Relaxed structures from a DFT study of an O vacancy near the interface of SiO2 on 4H-SiC(1-100)

They can include metastable forms and reference structures, such as a clean host or a free molecule. Learned potentials proposed many of the starting structures, and made any amorphous part.

A periodic cell (C80H4O68Si112, charge +2), relaxed in r2SCAN:
264
Lattice="12.3112 0 0 0 10.0772 0 -0.1149 0.7693 25.09" pbc="T T T"
C 1.45 7.187 0.211
C 4.557 7.217 0.233
H 3.008 10.027 0.159
Si 7.624 5.14 0.278
Si 10.699 5.141 0.327
Si 1.435 5.309 0.298
Si 4.527 5.359 0.289
C 10.654 7.027 0.291
C 7.67 7.051 0.279
Si 6.076 2.663 1.137
Si 12.276 2.655 1.142
Si 3.033 2.796 1.102
C 12.267 4.544 1.142
C 6.039 4.561 1.063
C 3.015 4.69 1.137
Si 6.128 7.776 1.144
Si 12.217 7.767 1.123
Si 9.177 2.695 1.243
C 9.145 4.539 1.176
Si 2.991 7.781 1.16
Si 9.173 7.757 1.205
C 3.019 9.641 1.189
C 12.214 9.645 1.175
C 6.147 9.652 1.162
C 9.175 9.653 1.178
Si 1.476 0.204 2.036
Si 4.57 0.204 2.028
C 1.523 2.102 1.994
C 4.53 2.102 1.998
Si 7.65 0.19 2.098
Si 10.708 0.187 2.099
C 7.616 2.086 2.065
C 10.738 2.081 2.07
Si 6.087 5.22 2.921
Si 9.175 5.217 2.947
Si 12.256 5.209 2.934
C 3.021 7.145 2.925
C 6.117 7.115 2.903
C 12.247 7.109 2.896
Si 3.026 5.263 2.952
C 9.185 7.112 2.952
Si 1.504 2.711 3.806
Si 4.553 2.709 3.806
Si 7.638 2.705 3.837
Si 10.735 2.706 3.84
C 1.494 4.602 3.816
C 4.559 4.601 3.807
C 7.63 4.594 3.81
C 10.722 4.593 3.823
Si 7.65 7.74 3.837
Si 10.729 7.737 3.836
Si 1.476 7.754 3.817
Si 4.573 7.759 3.811
C 1.483 9.643 3.809
C 4.577 9.645 3.803
C 7.654 9.627 3.849
C 10.725 9.625 3.85
Si 3.03 0.188 4.702
Si 6.109 0.19 4.715
Si 9.195 0.185 4.739
Si 12.27 0.189 4.725
C 3.028 2.084 4.696
C 6.096 2.084 4.691
C 9.191 2.083 4.715
C 12.278 2.086 4.704
Si 1.497 5.231 5.614
Si 4.575 5.23 5.598
Si 7.651 5.229 5.604
Si 10.735 5.228 5.607
C 1.497 7.125 5.595
C 4.583 7.126 5.582
C 7.662 7.12 5.602
C 10.742 7.119 5.605
Si 3.034 2.707 6.479
Si 6.115 2.706 6.47
Si 9.205 2.708 6.498
Si 12.277 2.709 6.489
C 3.042 4.598 6.495
C 6.111 4.594 6.471
C 9.2 4.597 6.487
C 12.269 4.598 6.498
Si 3.046 7.745 6.488
Si 6.126 7.748 6.484
Si 9.207 7.746 6.499
Si 12.275 7.746 6.506
C -0.031 9.633 6.495
C 3.041 9.633 6.476
C 6.123 9.635 6.481
C 9.211 9.635 6.504
C 4.58 2.08 7.335
C 1.495 2.081 7.367
C 7.658 2.083 7.356
C 10.751 2.091 7.395
Si 1.507 10.264 7.38
Si 4.583 10.261 7.361
Si 7.668 10.266 7.373
Si 10.755 10.269 7.398
Si 6.123 5.226 8.248
C 6.146 7.118 8.25
Si 3.057 5.224 8.291
Si 9.213 5.23 8.274
Si 12.271 5.227 8.29
C -0.028 7.12 8.288
C 3.065 7.117 8.272
C 9.219 7.124 8.272
Si 1.498 2.698 9.144
Si 4.595 2.705 9.096
Si 7.666 2.711 9.13
C 7.659 4.598 9.111
C 4.601 9.616 9.127
C 7.686 9.636 9.14
Si 10.762 2.715 9.191
C 1.5 4.587 9.159
C 4.612 4.594 9.181
C 10.737 4.606 9.215
Si 1.524 7.742 9.161
Si 4.626 7.732 9.152
Si 7.682 7.75 9.154
Si 10.745 7.751 9.185
C 1.518 9.628 9.156
C 10.775 9.64 9.176
C 3.06 2.047 9.941
C 6.114 2.074 9.972
C 9.205 2.083 10.018
Si 3.072 10.226 10.024
Si 6.136 10.266 9.995
Si 9.229 10.277 10.03
C -0.002 2.097 10.12
Si 0.006 10.27 10.087
Si 1.508 5.231 10.928
Si 7.66 5.236 10.864
C 1.54 7.121 10.941
C 4.679 7.111 10.942
C 7.696 7.134 10.94
Si 4.662 5.218 11.003
Si 10.737 5.258 11.023
C 10.738 7.152 10.992
Si 3.058 2.694 11.648
Si 6.08 2.682 11.731
Si 9.228 2.692 11.789
C 3.053 4.581 11.772
C 9.142 4.568 11.788
Si 3.129 7.69 11.793
Si -0.004 7.76 11.815
Si 6.193 7.8 11.836
C 3.103 9.563 11.813
C 6.16 9.672 11.759
C 9.247 9.693 11.811
Si 0.009 2.75 11.942
C -0.022 4.644 11.927
C 6.223 4.555 11.894
Si 9.201 7.817 11.856
C 0.036 9.623 11.887
C 4.539 2.085 12.631
C 7.629 2.121 12.62
Si 7.678 10.342 12.636
C 1.636 2.045 12.696
C 10.751 2.079 12.712
Si 1.622 10.22 12.735
Si 4.625 10.27 12.667
Si 10.798 10.285 12.728
O 8.725 4.937 13.169
O 3.291 6.918 13.253
O -0.058 7.097 13.322
Si 3.012 5.322 13.482
O 6.414 7.496 13.477
O 9.009 7.572 13.494
Si 7.191 4.429 13.562
Si 0.106 5.495 13.599
H 10.668 2.449 13.743
O 7.349 2.809 13.893
O 2.149 2.521 14.002
H 4.682 9.796 14.066
Si 3.799 2.756 14.183
O 1.574 5.242 14.217
O 7.65 9.756 14.158
Si 7.697 8.131 14.295
O 10.921 9.746 14.271
O 1.89 9.768 14.296
O 4.019 4.39 14.381
O 11.382 5.033 14.761
O 6.751 5.037 14.973
O 4.255 2.033 15.544
Si 1.972 8.987 15.713
Si 11.402 9.335 15.739
O 2.996 7.723 15.803
O 7.762 7.952 15.91
O 0.445 8.483 15.932
Si 11.322 4.735 16.335
Si 6.203 5.072 16.488
O 10.256 8.515 16.488
O 11.644 0.643 16.56
O 10.894 3.161 16.554
O 5.195 6.332 16.553
Si 4.126 7.444 16.943
Si 4.26 2.708 17.011
O 0.477 4.89 17.05
O 10.172 5.618 17.029
O 2.425 9.971 16.951
O 5.519 3.718 17.084
Si 8.762 8.537 17.057
O 2.932 3.635 17.172
Si 11.646 1.994 17.348
O 4.792 8.909 17.286
O 7.498 5.269 17.422
O 8.504 10.164 17.475
Si 1.51 3.916 17.84
O 0.739 2.465 17.947
Si 3.735 9.983 17.942
Si 8.889 5.801 17.999
O 4.274 1.441 18.057
O 3.362 6.941 18.3
O 8.719 7.417 18.255
Si 9.043 0.94 18.743
O 10.726 1.692 18.769
O 8.25 2.265 19.255
O 1.78 4.484 19.329
O 9.176 4.844 19.3
O 3.394 9.303 19.415
Si 2.983 7.727 19.658
O 9.392 9.823 19.721
O 1.399 7.681 19.949
Si 8.772 3.562 20.199
Si 11.287 2.029 20.468
O 11.197 7.985 20.627
O 0.271 2.921 20.705
Si 1.124 4.319 20.785
O 3.673 6.868 20.894
Si 10.376 9.35 20.905
O 10.044 2.893 20.959
Si 0.293 7.27 21.048
O 0.217 5.632 21.108
O 11.415 10.622 21.058
O 7.88 4.1 21.426
O 6.046 5.777 21.625
O 2.32 4.095 21.888
Si 4.727 6.56 22.064
O 8.639 6.646 22.103
O 9.282 9.176 22.054
Si 7.526 5.456 22.25
O 0.673 7.859 22.494
O 5.215 7.954 22.665
Si 8.981 7.956 23.044
O 2.895 9.027 23.158
Si 2.653 4.535 23.398
O 4.016 5.639 23.4
Si 1.357 8.786 23.618
O 0.688 10.281 23.635
Si 4.413 8.908 23.692
O 5.072 10.388 23.651
O 7.656 0.923 23.854
O 10.476 0.877 23.879
O 7.403 5.285 23.852
O 1.421 5.451 23.871
O 10.355 8.019 23.937
H 10.579 5.466 24.004
O 7.68 8.266 23.974
Si 6.183 1.086 24.549
O 2.973 3.381 24.498
Si 11.959 1.046 24.559
Si 9.064 1.221 24.612
O -0.085 2.664 24.738
O 5.918 2.693 24.74
O 9.086 2.842 24.822

A periodic cell (C80H4O68Si112), relaxed in r2SCAN:
264
Lattice="12.3112 0 0 0 10.0772 0 -0.1149 0.7693 25.09" pbc="T T T"
Si 7.63 5.167 0.245
Si 4.529 5.379 0.229
C 7.682 7.082 0.238
C 1.456 7.21 0.202
C 4.558 7.246 0.228
H 3.008 10.046 0.157
Si 10.702 5.17 0.3
Si 1.444 5.332 0.289
C 10.657 7.059 0.255
C 6.042 4.592 1.049
Si 6.08 2.696 1.126
Si 12.279 2.679 1.133
Si 3.039 2.825 1.094
C 12.269 4.568 1.131
C 3.025 4.716 1.131
Si 2.995 7.8 1.146
Si 6.135 7.798 1.116
Si 12.22 7.789 1.102
Si 9.181 2.721 1.23
C 9.15 4.565 1.163
Si 9.176 7.78 1.176
C 3.021 9.663 1.187
C 6.15 9.677 1.154
C 9.176 9.678 1.169
C 12.217 9.669 1.168
Si 1.476 0.224 2.026
Si 4.575 0.225 2.018
C 1.527 2.124 1.989
C 4.535 2.125 1.994
Si 7.654 0.211 2.085
Si 10.71 0.206 2.085
C 7.62 2.109 2.058
C 10.74 2.102 2.065
Si 6.089 5.239 2.896
Si 9.177 5.236 2.929
Si 12.257 5.227 2.92
Si 3.031 5.282 2.936
C 6.122 7.135 2.886
C 9.189 7.132 2.934
C 12.248 7.128 2.884
C 3.022 7.164 2.917
Si 1.506 2.728 3.797
Si 4.556 2.726 3.797
Si 7.64 2.723 3.827
Si 10.736 2.722 3.831
C 1.496 4.619 3.808
C 4.562 4.619 3.799
C 7.631 4.612 3.799
C 10.723 4.61 3.815
Si 1.477 7.77 3.805
Si 4.577 7.774 3.796
Si 7.654 7.755 3.82
Si 10.73 7.753 3.821
C 7.656 9.644 3.841
C 10.726 9.641 3.843
C 1.484 9.659 3.804
C 4.579 9.662 3.797
Si 3.031 0.201 4.696
Si 6.112 0.203 4.708
Si 9.196 0.198 4.732
Si 12.269 0.202 4.719
C 3.029 2.098 4.691
C 6.099 2.098 4.685
C 9.192 2.096 4.709
C 12.279 2.1 4.699
Si 1.497 5.241 5.603
Si 4.576 5.241 5.587
Si 7.651 5.24 5.591
Si 10.735 5.239 5.597
C 1.495 7.136 5.587
C 4.584 7.138 5.572
C 7.663 7.132 5.589
C 10.742 7.13 5.595
Si 3.034 2.716 6.474
Si 6.115 2.715 6.464
Si 9.204 2.716 6.493
Si 12.276 2.717 6.485
C 3.041 4.607 6.487
C 6.111 4.603 6.462
C 9.2 4.606 6.478
C 12.268 4.607 6.491
Si 3.045 7.753 6.48
Si 6.126 7.756 6.475
Si 9.207 7.755 6.49
Si 12.274 7.754 6.5
C 3.039 9.642 6.472
C 6.123 9.644 6.477
C 9.211 9.643 6.5
C 12.278 9.642 6.492
C 4.579 2.086 7.33
C 1.494 2.088 7.363
C 7.657 2.089 7.351
C 10.749 2.097 7.392
Si 1.504 10.27 7.382
Si 4.581 10.267 7.36
Si 7.668 10.272 7.373
Si 10.752 10.275 7.4
Si 6.121 5.229 8.241
C 6.144 7.122 8.239
Si 3.053 5.227 8.286
Si 9.211 5.233 8.268
Si 12.268 5.23 8.286
C -0.031 7.124 8.281
C 3.06 7.122 8.263
C 9.218 7.127 8.262
Si 1.494 2.698 9.145
Si 4.592 2.706 9.095
Si 7.663 2.711 9.13
C 7.657 4.598 9.1
Si 4.623 7.733 9.146
Si 7.68 7.751 9.148
C 4.597 9.618 9.125
C 7.686 9.637 9.14
Si 10.758 2.715 9.192
C 1.496 4.589 9.154
C 4.609 4.595 9.17
C 10.733 4.606 9.208
Si 1.519 7.744 9.162
Si 10.741 7.751 9.185
C 1.512 9.63 9.159
C 10.771 9.641 9.178
C 3.057 2.046 9.938
C 6.11 2.072 9.969
C 9.201 2.08 10.017
Si 3.066 10.225 10.031
Si 6.134 10.263 10
Si 9.227 10.275 10.047
C -0.007 2.095 10.119
Si -0.002 10.268 10.104
Si 1.5 5.228 10.931
Si 7.655 5.232 10.858
C 1.535 7.12 10.938
C 4.674 7.106 10.928
C 7.694 7.13 10.923
Si 4.659 5.212 10.997
Si 10.734 5.253 11.025
C 10.733 7.147 10.985
Si 3.05 2.685 11.652
Si 6.075 2.67 11.735
Si 9.222 2.679 11.797
C 3.049 4.577 11.763
C 9.134 4.557 11.779
Si 3.128 7.689 11.79
Si -0.013 7.756 11.821
Si 6.19 7.791 11.828
C 3.094 9.559 11.816
C 6.155 9.665 11.759
C 9.246 9.689 11.828
Si 0.001 2.743 11.948
C 6.22 4.545 11.877
C -0.028 4.639 11.928
Si 9.196 7.813 11.859
C 0.022 9.618 11.904
C 4.531 2.078 12.632
C 7.62 2.1 12.627
C 1.627 2.029 12.696
C 10.744 2.079 12.718
Si 4.619 10.262 12.674
Si 7.672 10.312 12.669
Si 1.61 10.195 12.77
Si 10.793 10.282 12.791
O 8.717 4.923 13.155
O 3.303 6.916 13.243
O 12.244 7.087 13.316
O 6.408 7.458 13.444
Si 3.014 5.322 13.477
O 9.002 7.54 13.476
Si 7.181 4.426 13.558
Si 0.094 5.489 13.62
H 10.669 2.461 13.746
O 7.33 2.806 13.885
O 2.135 2.528 13.986
H 4.677 9.787 14.069
Si 3.782 2.754 14.191
O 1.578 5.244 14.198
O 7.634 9.688 14.169
Si 7.686 8.056 14.322
O 1.871 9.695 14.309
O 10.925 9.808 14.341
O 4.019 4.385 14.359
O 11.394 5.024 14.779
O 6.712 5.057 14.932
O 4.194 2.028 15.55
O 2.901 7.635 15.841
Si 1.89 8.925 15.758
O 7.702 7.757 15.89
Si 11.282 9.362 15.869
O 0.343 8.484 15.962
Si 11.383 4.672 16.366
O 11.027 3.097 16.515
Si 6.236 5.036 16.483
O 10.061 8.553 16.477
O 5.163 6.253 16.574
O 11.565 0.586 16.766
Si 4.09 7.379 16.945
Si 4.296 2.71 17.022
O 5.616 3.63 17.006
O 0.557 4.895 17.034
O 2.402 9.907 16.962
O 10.232 5.532 17.076
Si 8.578 8.443 17.144
O 4.753 8.855 17.221
O 3.103 3.791 17.252
O 7.558 5.176 17.357
Si 11.762 1.996 17.453
O 1.023 2.381 17.572
O 7.951 9.827 17.641
Si 1.589 3.881 17.791
Si 3.745 9.952 17.915
O 4.257 1.417 18.023
Si 8.927 5.67 18.038
O 3.373 6.903 18.337
O 8.705 7.262 18.284
O 11.241 2.1 18.96
O 8.16 2.185 19.346
O 1.685 4.328 19.346
O 9.163 4.731 19.335
Si 7.872 10.462 19.294
O 3.437 9.294 19.402
O 9.539 9.932 19.499
Si 3.009 7.736 19.669
O 1.433 7.713 19.965
Si 8.754 3.395 20.213
Si 11.335 2.079 20.567
O 11.216 8.017 20.581
Si 10.376 9.429 20.741
Si 1.119 4.306 20.845
O 3.701 6.9 20.929
Si 0.284 7.306 21.021
O 0.298 2.947 21.108
O 10.032 2.858 21.084
O 0.265 5.671 21.116
O 11.444 10.629 21.113
O 7.89 4.072 21.457
O 6.078 5.795 21.641
O 2.437 4.21 21.867
O 9.302 9.186 21.946
Si 4.785 6.604 22.06
O 8.673 6.64 22.12
Si 7.577 5.431 22.226
O 0.669 7.879 22.49
O 5.255 7.989 22.689
Si 9.012 8.006 22.967
O 2.903 9.041 23.149
Si 2.691 4.572 23.394
O 4.064 5.689 23.478
Si 1.357 8.806 23.59
Si 4.418 8.94 23.682
O 0.722 10.312 23.653
O 5.054 10.428 23.661
O 7.409 5.292 23.846
O 10.483 0.89 23.886
O 7.654 0.953 23.852
O 1.444 5.467 23.874
O 10.374 8.064 23.908
O 7.725 8.317 23.947
H 10.588 5.481 23.985
Si 6.184 1.117 24.534
Si 11.967 1.071 24.539
O 2.992 3.406 24.497
Si 9.069 1.245 24.59
O -0.08 2.688 24.739
O 5.917 2.722 24.738
O 9.094 2.864 24.818

A periodic cell (C80H4O68Si112, charge +1, net moment 1 μB), relaxed in r2SCAN:
264
Lattice="12.3112 0 0 0 10.0772 0 -0.1149 0.7693 25.09" pbc="T T T"
Si 4.534 5.385 0.247
C 7.681 7.088 0.228
C 10.656 7.069 0.232
C 1.46 7.215 0.201
C 4.561 7.25 0.225
H 3.01 10.052 0.156
Si 7.632 5.173 0.252
Si 10.702 5.178 0.29
Si 1.446 5.337 0.288
C 6.046 4.595 1.049
Si 6.082 2.697 1.127
Si 12.278 2.684 1.13
Si 3.041 2.826 1.099
C 12.268 4.575 1.123
C 3.026 4.719 1.13
Si 2.998 7.806 1.15
Si 6.137 7.803 1.117
Si 12.22 7.795 1.096
Si 9.182 2.726 1.23
C 9.154 4.572 1.158
Si 9.178 7.786 1.167
C 3.022 9.667 1.185
C 6.152 9.681 1.153
C 9.177 9.682 1.167
C 12.217 9.673 1.165
Si 1.476 0.228 2.026
Si 4.575 0.229 2.02
C 1.526 2.128 1.986
C 4.538 2.128 1.993
Si 7.655 0.216 2.087
Si 10.711 0.211 2.087
C 7.622 2.114 2.056
C 10.741 2.107 2.062
Si 6.091 5.242 2.9
Si 9.178 5.24 2.928
Si 12.256 5.231 2.917
Si 3.03 5.284 2.938
C 6.122 7.137 2.883
C 9.188 7.136 2.924
C 12.246 7.131 2.876
C 3.023 7.166 2.916
Si 1.504 2.73 3.797
Si 4.556 2.728 3.799
Si 7.641 2.725 3.828
Si 10.736 2.725 3.831
C 1.494 4.621 3.804
C 4.562 4.621 3.797
C 7.633 4.614 3.797
C 10.723 4.612 3.811
Si 1.475 7.772 3.803
Si 4.577 7.777 3.797
Si 7.654 7.758 3.818
Si 10.729 7.756 3.818
C 7.656 9.646 3.84
C 10.725 9.644 3.841
C 1.482 9.662 3.802
C 4.579 9.664 3.796
Si 3.03 0.203 4.696
Si 6.111 0.205 4.709
Si 9.195 0.2 4.733
Si 12.268 0.204 4.719
C 3.028 2.1 4.689
C 6.099 2.1 4.684
C 9.192 2.098 4.708
C 12.278 2.102 4.698
Si 1.494 5.243 5.602
Si 4.574 5.242 5.588
Si 7.651 5.241 5.591
Si 10.734 5.24 5.596
C 1.492 7.137 5.584
C 4.583 7.139 5.571
C 7.662 7.133 5.586
C 10.74 7.132 5.591
Si 3.032 2.716 6.474
Si 6.114 2.715 6.464
Si 9.203 2.717 6.493
Si 12.274 2.718 6.485
C 3.039 4.607 6.485
C 6.11 4.604 6.461
C 9.199 4.606 6.477
C 12.266 4.607 6.49
Si 3.042 7.754 6.479
Si 6.125 7.757 6.474
Si 9.205 7.755 6.489
Si 12.271 7.755 6.498
C 3.036 9.642 6.472
C 6.122 9.644 6.477
C 9.209 9.644 6.499
C 12.276 9.643 6.491
C 4.577 2.086 7.329
C 1.492 2.087 7.363
C 7.656 2.089 7.351
C 10.747 2.097 7.392
Si 1.501 10.27 7.382
Si 4.579 10.267 7.359
Si 7.666 10.272 7.373
Si 10.75 10.275 7.4
Si 6.119 5.228 8.239
C 6.142 7.121 8.239
Si 3.05 5.226 8.284
Si 9.209 5.232 8.266
Si 12.266 5.23 8.284
C -0.034 7.123 8.28
C 3.057 7.121 8.262
C 9.215 7.127 8.261
Si 1.49 2.697 9.143
Si 4.589 2.704 9.093
Si 7.661 2.709 9.129
C 7.655 4.597 9.099
Si 4.619 7.732 9.143
Si 7.678 7.75 9.147
C 4.593 9.616 9.126
C 7.683 9.636 9.141
Si 10.756 2.713 9.191
C 1.493 4.588 9.154
C 4.606 4.593 9.169
C 10.731 4.605 9.208
Si 1.516 7.742 9.16
Si 10.738 7.75 9.183
C 1.507 9.629 9.161
C 10.767 9.64 9.18
C 3.053 2.044 9.937
C 6.107 2.069 9.968
C 9.198 2.078 10.019
Si 3.062 10.223 10.03
Si 6.131 10.261 9.998
Si 9.224 10.273 10.047
C -0.011 2.094 10.12
Si -0.007 10.267 10.103
Si 1.497 5.226 10.929
Si 7.653 5.229 10.854
C 1.53 7.117 10.939
C 4.669 7.103 10.927
C 7.69 7.128 10.926
Si 4.654 5.209 10.992
Si 10.73 5.25 11.022
C 10.728 7.144 10.987
Si 3.045 2.681 11.648
Si 6.071 2.666 11.731
Si 9.218 2.677 11.795
C 3.046 4.572 11.763
C 9.132 4.555 11.779
Si 3.123 7.685 11.79
Si -0.018 7.753 11.82
Si 6.182 7.789 11.821
C 3.088 9.556 11.819
C 6.15 9.663 11.761
C 9.24 9.685 11.834
Si -0.002 2.739 11.946
C 6.216 4.542 11.875
C -0.031 4.636 11.928
Si 9.191 7.809 11.858
C 0.014 9.615 11.909
C 4.527 2.075 12.63
C 7.616 2.099 12.63
C 1.622 2.025 12.697
C 10.74 2.076 12.72
Si 4.613 10.259 12.672
Si 7.665 10.312 12.668
Si 1.603 10.191 12.767
Si 10.786 10.28 12.789
O 8.714 4.923 13.156
O 3.3 6.912 13.245
O 12.24 7.085 13.32
O 6.394 7.456 13.445
Si 7.176 4.423 13.544
Si 3.012 5.317 13.474
O 8.995 7.539 13.485
Si 0.096 5.486 13.613
H 10.664 2.464 13.746
O 7.328 2.806 13.89
O 2.129 2.52 13.991
H 4.669 9.786 14.07
Si 3.776 2.749 14.182
O 1.577 5.241 14.2
O 7.625 9.689 14.178
Si 7.67 8.057 14.304
O 1.846 9.683 14.313
O 4.013 4.38 14.367
O 10.902 9.809 14.354
O 11.401 5.026 14.787
O 6.706 5.058 14.921
O 4.185 2.017 15.544
Si 1.872 8.906 15.75
O 2.885 7.617 15.842
O 7.682 7.761 15.889
Si 11.283 9.373 15.868
O 0.32 8.466 15.974
Si 11.409 4.683 16.367
O 11.046 3.11 16.548
Si 6.227 5.015 16.463
O 10.033 8.632 16.536
O 5.163 6.235 16.585
O 11.607 0.591 16.774
Si 4.079 7.359 16.936
Si 4.3 2.693 17.011
O 5.631 3.601 17.003
O 0.578 4.903 17.044
O 2.385 9.888 16.962
O 10.252 5.54 17.088
Si 8.553 8.383 17.138
O 4.748 8.838 17.207
O 3.123 3.785 17.262
O 7.563 5.145 17.332
Si 11.793 2.003 17.462
O 1.04 2.395 17.627
O 7.891 9.773 17.72
Si 1.615 3.899 17.805
Si 3.733 9.934 17.896
O 4.273 1.392 18.012
Si 8.925 5.634 18.014
O 3.369 6.892 18.334
O 8.682 7.228 18.288
Si 8.786 0.853 18.519
O 11.24 2.074 18.982
O 9.154 4.66 19.297
O 1.716 4.356 19.356
O 3.461 9.282 19.396
O 9.662 9.908 19.448
O 8.155 2.103 19.45
Si 3.018 7.726 19.667
O 1.441 7.721 19.963
Si 8.774 3.407 20.266
Si 11.383 2.091 20.595
O 11.236 8.015 20.587
Si 10.423 9.419 20.77
Si 1.159 4.325 20.856
O 3.703 6.887 20.923
Si 0.313 7.306 21.035
O 10.054 2.853 21.091
O 0.332 2.96 21.108
O 0.28 5.673 21.123
O 11.45 10.64 21.142
O 7.882 4.069 21.459
O 6.074 5.793 21.635
O 2.464 4.214 21.873
O 9.261 9.173 21.877
Si 4.774 6.594 22.072
O 8.665 6.641 22.093
Si 7.563 5.442 22.237
O 0.679 7.891 22.494
O 5.248 7.992 22.672
Si 9.001 8.008 22.952
O 2.909 9.053 23.145
Si 2.703 4.575 23.407
O 4.072 5.691 23.471
Si 1.367 8.818 23.602
O 0.719 10.319 23.647
O 5.072 10.425 23.647
Si 4.422 8.941 23.684
O 7.66 0.955 23.846
O 7.414 5.297 23.846
O 10.481 0.893 23.878
O 1.452 5.473 23.868
O 10.364 8.084 23.877
O 7.713 8.31 23.924
H 10.585 5.49 23.973
Si 6.189 1.119 24.538
Si 11.965 1.075 24.543
O 2.999 3.405 24.499
Si 9.071 1.251 24.596
O -0.084 2.693 24.733
O 5.923 2.725 24.734
O 9.094 2.871 24.813
